Relaxed surfaces of AgI (Fm-3m)

Miller indices refer to the conventional cell with roughly a = 6.1 Å. A slab's termination, or an adsorbate's site, needn't be the most stable one. Unless it was free, the lattice is the bulk crystal's, which may come from another functional.

A (331) slab (22 Ag and 22 I atoms), relaxed in r2SCAN+rVV10 with the first 18 atoms held:
44
Lattice="8.5831 0 0 2.1458 9.3533 0 0 0 29.7161" pbc="T T F"
Ag 4.292 0.985 12.073
Ag 8.583 0.985 12.073
I 2.146 7.384 12.769
I 6.437 7.384 12.769
Ag 2.146 4.43 13.466
Ag 6.437 4.43 13.466
I 2.146 1.477 14.162
I 6.437 1.477 14.162
Ag 4.292 7.876 14.858
Ag 8.583 7.876 14.858
I 4.292 4.923 15.554
I 8.583 4.923 15.554
Ag 4.292 1.969 16.25
Ag 8.583 1.969 16.25
I 2.146 8.369 16.947
I 6.437 8.369 16.947
Ag 2.146 5.415 17.643
Ag 6.437 5.415 17.643
I 5.172 2.939 6.988
I 6.164 7.064 7.479
I 1.855 6.147 7.936
Ag 4.36 0.499 8.059
Ag 4.277 5.014 8.816
Ag 7.898 5.852 9.295
Ag 6.51 3.224 9.425
I 2.12 0.732 9.899
Ag 2.505 7.84 9.99
I 6.472 0.324 10.081
Ag 5.419 7.316 10.188
I 8.492 4.012 11.292
I 4.255 3.973 11.439
I 6.474 2.427 18.278
I 2.237 2.388 18.424
Ag 7.456 8.437 19.528
I 4.257 6.076 19.635
Ag 10.37 7.913 19.726
I 8.609 5.668 19.817
Ag 4.219 3.176 20.291
Ag 2.831 0.547 20.421
Ag 6.452 1.385 20.9
Ag 6.369 5.901 21.657
I 0.291 0.253 21.78
I 6.711 8.689 22.237
I 5.557 3.461 22.728

A (331) slab (11 Ag and 11 I atoms), relaxed in r2SCAN+rVV10 with the first 8 atoms held:
22
Lattice="4.2916 0 0 2.1458 9.3533 0 0 0 29.0199" pbc="T T F"
Ag 4.292 0.985 12.073
I 2.146 7.384 12.769
Ag 2.146 4.43 13.466
I 2.146 1.477 14.162
Ag 4.292 7.876 14.858
I 4.292 4.923 15.554
Ag 4.292 1.969 16.25
I 2.146 8.369 16.947
I 4.292 2.459 7.038
I 2.146 6.471 7.749
Ag 2.146 9.214 8.202
Ag 4.292 4.938 8.763
Ag 2.146 2.988 8.945
I 2.146 0.345 10.153
I 4.292 3.901 11.424
Ag 2.146 5.397 17.41
I 2.146 2.565 18.277
Ag 4.292 9.138 19.258
Ag 2.146 7.222 19.571
Ag 4.292 2.823 20.237
I 4.292 5.617 20.52
I 4.292 0.235 21.321

A (221) slab (30 Ag and 30 I atoms), relaxed in r2SCAN+rVV10 with the first 24 atoms held:
60
Lattice="8.5831 0 0 0 12.8747 0 0 0 29.573" pbc="T T F"
Ag 2.146 5.007 12.258
Ag 6.437 5.007 12.258
I 0 11.444 12.258
I 4.292 11.444 12.258
I 2.146 2.146 13.269
I 6.437 2.146 13.269
Ag 0 8.583 13.269
Ag 4.292 8.583 13.269
I 0 5.722 14.281
I 4.292 5.722 14.281
Ag 2.146 12.159 14.281
Ag 6.437 12.159 14.281
Ag 0 2.861 15.292
Ag 4.292 2.861 15.292
I 2.146 9.298 15.292
I 6.437 9.298 15.292
I 0 0 16.304
I 4.292 0 16.304
Ag 2.146 6.437 16.304
Ag 6.437 6.437 16.304
I 2.146 3.576 17.315
I 6.437 3.576 17.315
Ag 0 10.014 17.315
Ag 4.292 10.014 17.315
I 1.656 5.882 6.77
I 3.759 9.801 7.851
I 8.014 9.748 7.955
Ag 2.066 3.616 8.342
I 5.926 0.864 8.407
I 1.641 0.873 8.724
Ag 3.284 7.126 8.727
Ag 0.356 7.233 8.987
Ag 7.852 12.135 9.611
Ag 3.838 12.223 9.608
Ag 1.61 10.341 9.767
Ag 5.767 10.125 9.856
I 4.163 4.625 10.058
I 8.501 4.465 10.221
Ag 6.209 2.641 10.49
Ag 0.223 1.52 11.214
I 6.456 7.832 11.347
I 2.113 7.917 11.332
I 4.265 7.107 18.226
I 0.034 7.189 18.253
Ag 2.356 0.632 18.355
Ag 8.33 12.376 19.081
I 2.065 10.575 19.324
I 6.302 10.384 19.54
Ag 7.905 4.894 19.734
Ag 3.727 4.692 19.792
Ag 5.956 2.804 19.965
Ag 1.411 2.884 19.964
Ag 2.425 7.774 20.538
I 3.774 1.263 20.854
Ag 5.354 7.893 20.857
I 8.053 1.288 21.155
Ag 4.196 11.393 21.239
I 1.568 5.253 21.637
I 5.879 5.221 21.715
I 3.706 9.125 22.787

A (311) slab (18 Ag and 18 I atoms), relaxed in r2SCAN+rVV10 with the first 18 atoms held:
36
Lattice="7.4332 0 0 2.4777 8.2177 0 0 0 30.8694" pbc="T T F"
I 3.717 3.362 11.775
I 4.955 7.471 11.775
Ag 4.955 0.747 12.69
Ag 6.194 4.856 12.69
I 7.433 2.241 13.605
I 8.672 6.35 13.605
Ag 2.478 3.735 14.52
Ag 3.717 7.844 14.52
I 3.717 1.121 15.435
I 4.955 5.229 15.435
Ag 6.194 2.615 16.35
Ag 7.433 6.724 16.35
I 0 0 17.265
I 1.239 4.109 17.265
Ag 2.478 1.494 18.18
Ag 3.717 5.603 18.18
I 4.955 2.988 19.095
I 6.194 7.097 19.095
I 2.682 1.197 7.48
I 3.927 5.241 7.512
Ag 3.62 7.566 9.002
Ag 5.189 3.256 9.076
Ag 6.465 7.544 9.148
Ag 2.349 3.399 9.171
I 7.483 4.927 9.77
I 6.328 0.782 9.896
Ag 2.509 5.928 10.995
Ag 7.402 4.531 19.874
I 1.105 1.459 20.973
I 2.428 5.532 21.099
Ag 3.446 2.915 21.722
Ag 7.562 7.06 21.698
Ag 4.722 7.203 21.793
Ag 6.291 2.893 21.867
I 4.752 1.045 23.389
I 5.984 5.218 23.357

A (211) slab (26 Ag and 26 I atoms), relaxed in r2SCAN+rVV10 with the first 24 atoms held:
52
Lattice="8.5831 0 0 0 10.5122 0 0 0 30.5053" pbc="T T F"
I 0 1.752 12.155
I 4.292 1.752 12.155
Ag 0 7.008 12.155
Ag 4.292 7.008 12.155
Ag 2.146 3.504 13.394
Ag 6.437 3.504 13.394
I 2.146 8.76 13.394
I 6.437 8.76 13.394
Ag 0 0 14.633
Ag 4.292 0 14.633
I 0 5.256 14.633
I 4.292 5.256 14.633
I 2.146 1.752 15.872
I 6.437 1.752 15.872
Ag 2.146 7.008 15.872
Ag 6.437 7.008 15.872
Ag 0 3.504 17.111
Ag 4.292 3.504 17.111
I 0 8.76 17.111
I 4.292 8.76 17.111
Ag 2.146 0 18.35
Ag 6.437 0 18.35
I 2.146 5.256 18.35
I 6.437 5.256 18.35
I 8.462 6.07 6.767
I 2.888 2.292 7.946
I 7.089 2.109 7.96
Ag 0.704 4.057 8.577
Ag 1.764 6.967 8.611
Ag 6.619 7.063 8.597
I 4.165 8.489 8.735
Ag 0.902 1.233 9.517
Ag 4.974 3.132 9.585
I 8.468 8.998 9.849
Ag 6.429 0.615 10.322
I 6.28 5.297 10.898
I 2.042 5.272 10.971
Ag 4.014 9.638 11.218
Ag 2.424 7.882 19.287
I 4.395 1.736 19.534
I 0.157 1.711 19.607
Ag 0.008 6.393 20.184
I 6.552 8.522 20.656
Ag 1.463 3.876 20.921
Ag 5.535 5.775 20.988
I 2.272 9.031 21.77
Ag 4.673 0.041 21.895
Ag 5.734 2.951 21.929
Ag 8.402 10.458 21.908
I 7.931 4.9 22.545
I 3.549 4.716 22.559
I 6.558 0.938 23.738

A (221) slab (30 Ag and 30 I atoms), relaxed in r2SCAN+rVV10 with the first 28 atoms held:
60
Lattice="8.5831 0 0 4.2916 12.8747 0 0 0 30.5845" pbc="T T F"
I 4.292 1.431 12.258
I 8.583 1.431 12.258
Ag 6.437 7.868 12.258
Ag 10.729 7.868 12.258
Ag 4.292 4.292 13.269
Ag 8.583 4.292 13.269
I 6.437 10.729 13.269
I 10.729 10.729 13.269
Ag 2.146 0.715 14.281
Ag 6.437 0.715 14.281
I 4.292 7.153 14.281
I 8.583 7.153 14.281
I 2.146 3.576 15.292
I 6.437 3.576 15.292
Ag 4.292 10.014 15.292
Ag 8.583 10.014 15.292
I 0 0 16.304
I 4.292 0 16.304
Ag 2.146 6.437 16.304
Ag 6.437 6.437 16.304
Ag 4.292 2.861 17.315
Ag 8.583 2.861 17.315
I 6.437 9.298 17.315
I 10.729 9.298 17.315
I 4.292 5.722 18.327
I 8.583 5.722 18.327
Ag 6.437 12.159 18.327
Ag 10.729 12.159 18.327
I 2.788 6.988 6.87
I 8.328 3.41 7.587
Ag 10.951 9.368 8.313
I 10.604 12.12 8.425
Ag 9.532 5.748 8.622
I 6.67 12.628 8.701
Ag 8.421 0.932 9.121
Ag 3.96 6.319 9.315
I 8.738 8.317 10.063
Ag 2.225 2.036 10.335
Ag 8.185 3.543 10.36
I 4.381 8.952 10.38
Ag 6.94 10.522 10.484
I 6.057 5.203 11.043
Ag 9.531 11.866 10.967
I 2.156 4.891 11.219
I 6.427 2.262 19.365
I 2.526 1.949 19.542
Ag 3.344 8.161 19.618
Ag 5.934 9.505 20.1
Ag 8.981 3.61 20.224
Ag 6.358 5.117 20.249
I 8.494 11.076 20.204
I 4.137 11.711 20.522
Ag 4.624 0.833 21.269
Ag 8.745 6.221 21.463
I 6.205 7.399 21.883
Ag 7.635 1.404 21.963
I 10.854 7.907 22.159
Ag 10.507 10.659 22.271
I 8.838 3.743 22.997
I 5.795 0.165 23.714
